Relaxed crystal structures

Sr2Sn(OH)8 (P21/c), relaxed in HSE06:
{"group": "P2_1/c", "cell": {"a": 6.032, "b": 11.114, "c": 6.122, "beta": 113.08}, "sites": [["Sr", "4e", 0.273, 0.1288, 0.6053], ["Sn", "2a", 0, 0, 0], ["O", "4e", 0.0154, 0.1709, 0.8704], ["O", "4e", 0.1159, 0.56, 0.2456], ["O", "4e", 0.35, 0.0266, 0.2399], ["O", "4e", 0.4465, 0.7254, 0.4636], ["H", "4e", 0.1435, 0.6994, 0.7324], ["H", "4e", 0.239, 0.6226, 0.3236], ["H", "4e", 0.3694, 0.7423, 0.0616], ["H", "4e", 0.4193, 0.0861, 0.1701]]}

Cs4SrH6 (R-3c), relaxed in HSE06:
{"group": "R-3c", "cell": {"a": 12.072, "c": 15.052}, "sites": [["Cs", "6a", 0, 0, 0.25], ["Cs", "18e", 0.3602, 0, 0.25], ["Sr", "6b", 0, 0, 0], ["H", "36f", 0.0211, 0.176, 0.4031]]}

SrH(OH) (P4/nmm), relaxed in HSE06:
{"group": "P4/nmm", "origin": 2, "cell": {"a": 3.799, "c": 6.358}, "sites": [["Sr", "2c", 0.25, 0.25, 0.2625], ["O", "2c", 0.25, 0.25, 0.6531], ["H", "2a", 0.75, 0.25, 0], ["H", "2c", 0.25, 0.25, 0.8054]]}

SrH(OH) (P21/m), relaxed in HSE06:
{"group": "P2_1/m", "cell": {"a": 4.669, "b": 3.964, "c": 6.72, "beta": 113.26}, "sites": [["Sr", "2e", 0.6142, 0.25, 0.2762], ["H", "2e", 0.2087, 0.25, 0.4514], ["O", "2e", 0.6902, 0.25, 0.9293], ["H", "2e", 0.893, 0.25, 0.925]]}

Sr3SnH2 (Cmcm), relaxed in HSE06:
{"group": "Cmcm", "cell": {"a": 9.532, "b": 12.333, "c": 5.529}, "sites": [["Sr", "4c", 0, 0.1097, 0.25], ["Sr", "8g", 0.2015, 0.3857, 0.25], ["Sn", "4c", 0, 0.6979, 0.25], ["H", "8e", 0.1532, 0, 0]]}

Sr2H2Te (I4/mmm), relaxed in HSE06:
{"group": "I4/mmm", "cell": {"a": 4.162, "c": 13.024}, "sites": [["Sr", "4e", 0, 0, 0.3541], ["H", "4d", 0, 0.5, 0.25], ["Te", "2a", 0, 0, 0]]}

Sr2H2Te (P-3m1), relaxed in HSE06:
{"group": "P-3m1", "cell": {"a": 4.466, "c": 7.348}, "sites": [["Sr", "2d", "1/3", "2/3", 0.2741], ["H", "2d", "1/3", "2/3", 0.6122], ["Te", "1a", 0, 0, 0]]}

Li2BaSrH6 (Fm-3m), relaxed in HSE06:
{"group": "Fm-3m", "cell": {"a": 7.787}, "sites": [["Li", "8c", 0.25, 0.25, 0.25], ["Ba", "4a", 0, 0, 0], ["Sr", "4b", 0.5, 0.5, 0.5], ["H", "24d", 0, 0.25, 0.25]]}

Li2BaSrH6 (P4/mmm), relaxed in HSE06:
{"group": "P4/mmm", "cell": {"a": 3.887, "c": 7.798}, "sites": [["Sr", "1a", 0, 0, 0], ["Ba", "1b", 0, 0, 0.5], ["Li", "2h", 0.5, 0.5, 0.2388], ["H", "1c", 0.5, 0.5, 0], ["H", "1d", 0.5, 0.5, 0.5], ["H", "4i", 0, 0.5, 0.2394]]}
